Relaxed crystal structures

TlCuZnSe2 (I-4m2), relaxed in r2SCAN:
{"group": "I-4m2", "cell": {"a": 3.987, "c": 14.106}, "sites": [["Tl", "2a", 0, 0, 0], ["Cu", "2c", 0, 0.5, 0.25], ["Zn", "2d", 0, 0.5, 0.75], ["Se", "4e", 0, 0, 0.3578]]}

Tl2Cu3GaSe4 (P42/mcm), relaxed in r2SCAN:
{"group": "P4_2/mcm", "cell": {"a": 5.616, "c": 14.038}, "sites": [["Tl", "4i", 0.2468, 0.2468, 0], ["Ga", "2b", 0, 0, 0.25], ["Cu", "2d", 0.5, 0.5, 0.25], ["Cu", "4e", 0, 0.5, 0.25], ["Se", "8o", 0.2447, 0.2447, 0.3573]]}

TlAg5Se3 (P4/nbm), relaxed in r2SCAN:
{"group": "P4/nbm", "origin": 2, "cell": {"a": 5.92, "c": 11.339}, "sites": [["Tl", "2c", 0.75, 0.25, 0], ["Ag", "2b", 0.25, 0.25, 0.5], ["Ag", "8m", 0.0595, -0.0595, 0.3051], ["Se", "2d", 0.75, 0.25, 0.5], ["Se", "4g", 0.25, 0.25, 0.1654]]}

TlAg4CuSe3 (C2/m), relaxed in r2SCAN:
{"group": "C2/m", "cell": {"a": 8.422, "b": 8.23, "c": 11.104, "beta": 91.73}, "sites": [["Tl", "4i", 0.7476, 0, 0.0001], ["Cu", "4i", 0.9347, 0, 0.6976], ["Ag", "4i", 0.5479, 0, 0.7012], ["Ag", "8j", 0.7377, 0.3165, 0.69], ["Ag", "4h", 0, 0.2505, 0.5], ["Se", "4i", 0.7578, 0, 0.517], ["Se", "8j", -0.0115, 0.232, 0.8276]]}

TlTaSe3 (Pnma), relaxed in r2SCAN:
{"group": "Pnma", "cell": {"a": 9.7, "b": 3.654, "c": 15.043}, "sites": [["Tl", "4c", 0.4865, 0.25, 0.8284], ["Ta", "4c", 0.1613, 0.25, 0.0714], ["Se", "4c", 0.2521, 0.25, 0.218], ["Se", "4c", 0.1867, 0.25, 0.5001], ["Se", "4c", 0.0255, 0.25, 0.9014]]}

TlCuMgSe2 (I-4m2), relaxed in r2SCAN:
{"group": "I-4m2", "cell": {"a": 4.117, "c": 13.979}, "sites": [["Tl", "2a", 0, 0, 0], ["Cu", "2c", 0, 0.5, 0.25], ["Mg", "2d", 0, 0.5, 0.75], ["Se", "4e", 0, 0, 0.3578]]}

TlCuMgSe2 (I-4m2), relaxed in PBEsol:
{"group": "I-4m2", "cell": {"a": 4.065, "c": 13.68}, "sites": [["Tl", "2a", 0, 0, 0], ["Cu", "2c", 0, 0.5, 0.25], ["Mg", "2d", 0, 0.5, 0.75], ["Se", "4e", 0, 0, 0.3618]]}

TlCuMgSe2 (Cccm), relaxed in PBEsol:
{"group": "Cccm", "cell": {"a": 13.561, "b": 5.64, "c": 5.949}, "sites": [["Tl", "4f", 0.25, 0.75, 0], ["Cu", "4a", 0, 0, 0.25], ["Mg", "4b", 0, 0.5, 0.25], ["Se", "8l", 0.1105, 0.2384, 0]]}

TlYSe4 (P4/nbm), relaxed in r2SCAN:
{"group": "P4/nbm", "origin": 2, "cell": {"a": 6.258, "c": 8.301}, "sites": [["Y", "2a", 0.25, 0.25, 0], ["Tl", "2b", 0.25, 0.25, 0.5], ["Se", "8m", 0.1146, -0.1146, 0.2074]]}

TlAg4CuSe3 (Aem2), relaxed in r2SCAN:
{"group": "Aem2", "cell": {"a": 11.044, "b": 8.257, "c": 8.451}, "sites": [["Tl", "4c", -0.0016, 0.25, 0.73], ["Cu", "4c", 0.6973, 0.25, 0.9393], ["Ag", "4c", 0.7004, 0.25, 0.5467], ["Ag", "8d", 0.6893, 0.567, 0.7337], ["Ag", "4b", 0.5, 0, -0.0009], ["Se", "4c", 0.5174, 0.25, 0.7679], ["Se", "8d", 0.8271, 0.4834, 0.9817]]}

TlAg4CuSe3 (P2), relaxed in r2SCAN:
{"group": "P2", "cell": {"a": 5.857, "b": 5.928, "c": 11.102, "beta": 91.51}, "sites": [["Tl", "1a", 0, 0.98, 0], ["Tl", "1c", 0.5, 0.4892, 0], ["Cu", "2e", 0.1617, 0.1694, 0.6909], ["Ag", "2e", 0.7973, 0.7967, 0.709], ["Ag", "2e", 0.2898, 0.6744, 0.6919], ["Ag", "2e", 0.6743, 0.2898, 0.6894], ["Ag", "1d", 0.5, -0.0085, 0.5], ["Ag", "1b", 0, 0.4844, 0.5], ["Se", "1b", 0, 0.0066, 0.5], ["Se", "1d", 0.5, 0.5107, 0.5], ["Se", "2e", 0.459, 1.0044, 0.826], ["Se", "2e", 0.0063, 0.4549, 0.8281]]}
